Relaxed crystal structures

K5Te3 (I4/m), relaxed in PBE:
{"group": "I4/m", "cell": {"a": 13.859, "c": 6.5}, "sites": [["K", "4d", 0, 0.5, 0.25], ["K", "8h", 0.0883, 0.2188, 0], ["K", "8h", 0.2758, 0.4088, 0], ["Te", "4e", 0, 0, 0.2811], ["Te", "8h", 0.1546, 0.6561, 0]]}

K6Te5 (C2/m), relaxed in PBE:
{"group": "C2/m", "cell": {"a": 8.428, "b": 9.901, "c": 12.032, "beta": 110.57}, "sites": [["K", "8j", 0.2366, 0.3119, 0.1417], ["K", "4h", 0, 0.3043, 0.5], ["Te", "2a", 0, 0, 0], ["Te", "4i", 0.4241, 0, 0.2101], ["Te", "4i", 0.768, 0, 0.3939]]}

K6Te5 (P31m), relaxed in PBE:
{"group": "P31m", "cell": {"a": 9.516, "c": 6.499}, "sites": [["K", "3c", 0.3065, 0, 0], ["K", "3c", 0.6558, 0, 0.4735], ["Te", "1a", 0, 0, 0.2975], ["Te", "2b", "1/3", "2/3", 0.2013], ["Te", "2b", "1/3", "2/3", 0.7654]]}

K6Te5 (R3m), relaxed in PBE:
{"group": "R3m", "cell": {"a": 5.753, "c": 51.616}, "sites": [["K", "3a", 0, 0, 0.6865], ["K", "3a", 0, 0, 0.0733], ["K", "3a", 0, 0, 0.4643], ["K", "3a", 0, 0, 0.1903], ["K", "3a", 0, 0, 0.9178], ["K", "3a", 0, 0, 0.3073], ["Te", "3a", 0, 0, 0.007], ["Te", "3a", 0, 0, 0.7659], ["Te", "3a", 0, 0, 0.821], ["Te", "3a", 0, 0, 0.5506], ["Te", "3a", 0, 0, 0.6054]]}

K8Te7 (P-6m2), relaxed in PBE:
{"group": "P-6m2", "cell": {"a": 5.695, "c": 23.014}, "sites": [["K", "1e", "2/3", "1/3", 0], ["K", "2g", 0, 0, 0.0972], ["K", "2h", "1/3", "2/3", 0.2284], ["K", "2g", 0, 0, 0.3652], ["K", "1f", "2/3", "1/3", 0.5], ["Te", "1c", "1/3", "2/3", 0], ["Te", "2i", "2/3", "1/3", 0.17], ["Te", "2i", "2/3", "1/3", 0.2929], ["Te", "2h", "1/3", "2/3", 0.4384]]}

K6Te5 (R-3), relaxed in PBE:
{"group": "R-3", "cell": {"a": 9.733, "c": 18.352}, "sites": [["K", "18f", 0.33, 0.0098, 0.0778], ["Te", "3a", 0, 0, 0], ["Te", "6c", 0, 0, 0.1796], ["Te", "6c", 0, 0, 0.3447]]}
